Relaxed surfaces of Sr2GaSbO6 (C2/m)

Miller indices refer to the conventional cell with roughly a = 9.6 Å, b = 5.5 Å, c = 5.6 Å, beta = 125.5°. A slab's termination, or an adsorbate's site, needn't be the most stable one. Unless it was free, the lattice is the bulk crystal's, which may come from another functional.

A (11-1) slab (3 Ga, 18 O, 3 Sb and 6 Sr atoms), relaxed in r2SCAN+rVV10 with the first 10 atoms held:
30
Lattice="5.5498 0 0 -0.0421 5.5509 0 0 0 25.4485" pbc="T T F"
O 4.248 4.046 11.64
Sb 5.531 0.02 11.832
O 3.994 1.264 11.829
Ga 2.735 2.796 11.832
O 1.475 4.328 11.834
O 1.221 1.545 12.024
Sr 2.753 0.027 13.794
Sr 5.493 2.81 13.809
O 2.864 2.95 13.805
O 5.34 5.438 13.798
O 1.501 1.262 7.735
O 4.243 1.491 7.938
Sb 2.736 2.764 7.937
O 1.262 4.072 7.931
Ga 0.012 0.026 7.963
O 4.054 4.243 8.029
Sr 2.77 0.003 9.802
Sr 5.52 2.789 9.809
O 0.114 0.145 9.865
O 2.616 2.665 9.871
O 1.476 1.298 15.602
Ga 5.501 0.037 15.85
O 4.247 1.569 15.758
Sb 2.719 2.818 15.773
O 1.188 4.058 15.766
O 3.951 4.339 15.931
Sr 2.637 0.078 17.582
Sr 5.487 2.789 17.586
O 0.078 0.14 17.767
O 2.632 2.713 17.755

A (100) slab (3 Ga, 18 O, 3 Sb and 6 Sr atoms), relaxed in r2SCAN+rVV10 with the first 10 atoms held:
30
Lattice="5.5516 0 0 0 5.5912 0 0 0 25.3766" pbc="T T F"
O 1.387 4.196 11.61
O 4.164 4.196 11.61
Ga 2.776 2.794 11.81
Sb 0 5.59 11.81
O 1.387 1.392 12.009
O 4.164 1.392 12.009
Sr 2.776 0.009 13.767
Sr 0 2.783 13.762
O 2.776 3.066 13.763
O 0 5.316 13.766
O 1.386 1.404 7.787
O 4.166 1.404 7.787
Sb 2.776 2.768 7.938
Ga 0 0.037 7.962
O 1.391 4.192 8.041
O 4.16 4.192 8.041
Sr 0 2.81 9.792
Sr 2.776 5.58 9.788
O 0 0.241 9.851
O 2.776 2.567 9.866
O 1.392 1.403 15.554
O 4.159 1.403 15.554
Sb 2.776 2.803 15.723
Ga 0 5.575 15.796
O 1.39 4.185 15.877
O 4.161 4.185 15.877
Sr 2.776 0.04 17.506
Sr 0 2.697 17.505
O 0 0.193 17.702
O 2.776 2.61 17.696

A (11-1) slab (5 Ga, 30 O, 5 Sb and 10 Sr atoms), relaxed in r2SCAN+rVV10 with the first 20 atoms held:
50
Lattice="5.5498 0 0 -0.0421 5.5509 0 0 0 33.3275" pbc="T T F"
Sr 2.753 0.027 13.794
Sr 5.493 2.81 13.809
O 2.864 2.95 13.805
O 5.34 5.438 13.798
O 1.475 1.291 15.579
Ga 5.511 0.041 15.771
O 4.252 1.573 15.774
Sb 2.715 2.816 15.771
O 1.179 4.06 15.769
O 3.956 4.341 15.963
Sr 2.72 0.055 17.748
O 0.091 0.195 17.744
O 2.567 2.683 17.738
Sr 5.488 2.823 17.733
O 4.21 4.087 19.519
Sb 5.492 0.061 19.711
O 3.956 1.305 19.708
Ga 2.696 2.837 19.711
O 1.437 4.369 19.713
O 1.183 1.586 19.903
O 1.495 1.27 7.748
O 4.24 1.485 7.939
Sb 2.739 2.764 7.941
O 1.271 4.076 7.933
Ga 0.014 0.023 7.968
O 4.061 4.238 8.026
Sr 2.771 0.003 9.798
Sr 5.527 2.783 9.804
O 0.108 0.138 9.868
O 2.625 2.673 9.876
O 4.272 4.027 11.646
Sb 5.53 0.018 11.84
O 3.982 1.246 11.825
Ga 2.738 2.798 11.839
O 1.491 4.348 11.831
O 1.206 1.558 12.008
Sr 2.714 0.069 21.649
Sr 5.449 2.856 21.658
O 2.81 2.979 21.676
O 5.316 5.487 21.679
O 1.446 1.327 23.479
O 4.216 1.62 23.624
Sb 2.677 2.857 23.645
O 1.137 4.086 23.637
Ga 5.462 0.078 23.725
O 3.898 4.39 23.789
Sr 2.598 0.116 25.455
Sr 5.446 2.828 25.459
O 0.033 0.176 25.641
O 2.598 2.756 25.628

A (100) slab (5 Ga, 30 O, 5 Sb and 10 Sr atoms), relaxed in r2SCAN+rVV10 with the first 20 atoms held:
50
Lattice="5.5516 0 0 0 5.5912 0 0 0 33.1963" pbc="T T F"
Sr 2.776 0.009 13.767
Sr 0 2.783 13.762
O 2.776 3.066 13.763
O 0 5.316 13.766
O 1.389 1.399 15.52
O 4.163 1.399 15.52
Sb 2.776 2.793 15.719
Ga 0 5.589 15.719
O 1.389 4.187 15.919
O 4.163 4.187 15.919
O 0 0.27 17.673
O 2.776 2.519 17.675
Sr 0 2.803 17.677
Sr 2.776 5.577 17.672
O 1.387 4.194 19.43
O 4.164 4.194 19.43
Ga 2.776 2.792 19.629
Sb 0 5.587 19.629
O 1.387 1.39 19.829
O 4.164 1.39 19.829
O 1.385 1.406 7.801
O 4.166 1.406 7.801
Sb 2.776 2.772 7.944
Ga 0 0.035 7.969
O 1.391 4.194 8.038
O 4.16 4.194 8.038
Sr 0 2.804 9.794
Sr 2.776 5.587 9.791
O 0 0.229 9.857
O 2.776 2.583 9.873
O 1.386 4.2 11.617
O 4.165 4.2 11.617
Ga 2.776 2.805 11.818
Sb 0 5.584 11.819
O 1.385 1.392 11.995
O 4.167 1.392 11.995
Sr 2.776 -0.001 21.562
Sr 0 2.787 21.558
O 2.776 3.041 21.574
O 0 5.335 21.587
O 1.393 1.398 23.368
O 4.159 1.398 23.368
Sb 2.776 2.796 23.535
Ga 0 5.573 23.611
O 1.39 4.18 23.679
O 4.161 4.18 23.679
Sr 2.776 0.033 25.313
Sr 0 2.694 25.312
O 0 0.182 25.514
O 2.776 2.61 25.508
